Relaxed surfaces of ScMgNaTe3 (R3m)

Miller indices refer to the conventional cell with roughly a = 4.3 Å, c = 33.6 Å. A slab's termination, or an adsorbate's site, needn't be the most stable one. Unless it was free, the lattice is the bulk crystal's, which may come from another functional.

A (01-15) slab (5 Mg, 5 Na, 5 Sc and 15 Te atoms), relaxed in r2SCAN with the first 9 atoms held:
30
Lattice="4.3282 0 0 2.1641 12.8994 0 0 0 29.3656" pbc="T T F"
Mg 2.164 11.897 12.077
Te 4.328 7.647 14.009
Sc 2.164 5.659 14.337
Te 4.328 3.641 14.648
Na 2.164 1.232 14.742
Te 2.164 11.718 14.835
Mg 4.328 10.082 15.357
Te 2.164 5.831 17.288
Sc 4.328 3.844 17.616
Te 4.328 11.077 7.567
Te 4.328 2.421 8.005
Na 2.164 4.678 8.042
Te 4.328 7.222 8.165
Sc 2.164 9.333 8.202
Mg 2.164 0.82 8.576
Na 4.328 2.901 11.047
Sc 4.328 7.335 11.029
Te 2.164 9.335 11.03
Te 2.164 0.584 11.51
Te 2.164 5.335 11.461
Te 2.164 1.782 17.802
Na 2.164 12.255 17.97
Te 4.328 9.855 18.17
Mg 2.164 8.247 18.666
Sc 2.164 1.769 20.575
Te 4.328 3.781 20.698
Mg 4.328 6.42 21.181
Na 4.328 10.574 21.211
Te 2.164 12.892 21.245
Te 2.164 7.994 21.537

A (11-20) slab (5 Mg, 5 Na, 5 Sc and 15 Te atoms), relaxed in r2SCAN:
30
Lattice="7.4967 0 0 2.4989 11.2857 0 0 0 23.5564" pbc="T T F"
Te 2.421 5.522 7.166
Te 5.283 1.451 7.301
Te 4.904 9.848 7.423
Na 7.428 7.665 7.493
Mg 4.58 4.045 7.805
Sc 0.152 0.076 8
Na 3.714 7.59 9.321
Sc 3.813 0.047 9.522
Mg 1.294 4.592 9.46
Te 6.185 5.536 9.504
Te 8.749 9.637 9.72
Te 1.425 1.779 9.784
Sc 0.095 0.058 11.778
Te 5.074 1.631 11.778
Mg 4.984 4.426 11.778
Te 2.479 5.631 11.778
Na 7.365 7.54 11.778
Te 5.065 9.753 11.778
Te 1.425 1.779 13.773
Te 8.749 9.637 13.836
Sc 3.813 0.047 14.034
Mg 1.294 4.592 14.096
Te 6.185 5.536 14.053
Na 3.714 7.59 14.236
Sc 0.152 0.076 15.557
Mg 4.58 4.045 15.752
Na 7.428 7.665 16.064
Te 4.904 9.848 16.133
Te 5.283 1.451 16.255
Te 2.421 5.522 16.39

A (01-18) slab (5 Mg, 5 Na, 5 Sc and 15 Te atoms), relaxed in r2SCAN with the first 8 atoms held:
30
Lattice="4.3282 0 0 0 15.0758 0 0 0 27.2383" pbc="T T F"
Te 2.164 12.299 11.37
Te 0 1.018 13.062
Mg 2.164 14.382 13.216
Na 2.164 3.393 13.497
Te 0 5.765 13.929
Sc 2.164 7.803 14.064
Te 0 9.814 14.176
Te 2.164 13.608 15.868
Te 0 6.218 7.178
Na 2.164 8.477 7.836
Mg 2.164 4.803 7.854
Te 0 10.803 8.269
Te 0 14.715 8.344
Sc 2.164 12.827 8.643
Te 2.164 3.392 10.173
Mg 0 1.615 10.297
Na 0 5.858 10.612
Te 2.164 8.249 11.104
Sc 0 10.26 11.197
Mg 0 11.895 16.07
Na 0 0.91 16.4
Te 2.164 3.303 16.529
Sc 0 5.291 16.922
Te 2.164 7.309 16.971
Mg 2.164 9.588 18.389
Te 0 11.146 18.832
Na 2.164 13.816 19.123
Sc 2.164 2.902 19.316
Te 0 0.943 19.602
Te 0 4.849 19.728

A (0001) slab (2 Mg, 2 Na, 2 Sc and 6 Te atoms), relaxed in r2SCAN with the first 6 atoms held:
12
Lattice="4.3282 0 0 0 7.4967 0 0 0 26.1857" pbc="T T F"
Sc 0 2.499 11.127
Sc 2.164 6.247 11.127
Te 0 0 12.707
Te 2.164 3.748 12.707
Mg 0 0 15.49
Mg 2.164 3.748 15.49
Na 0 7.448 7.988
Te 2.164 1.293 9.486
Te 0 4.957 9.531
Te 0 5.021 16.639
Te 2.164 1.223 16.691
Na 0 2.556 18.226
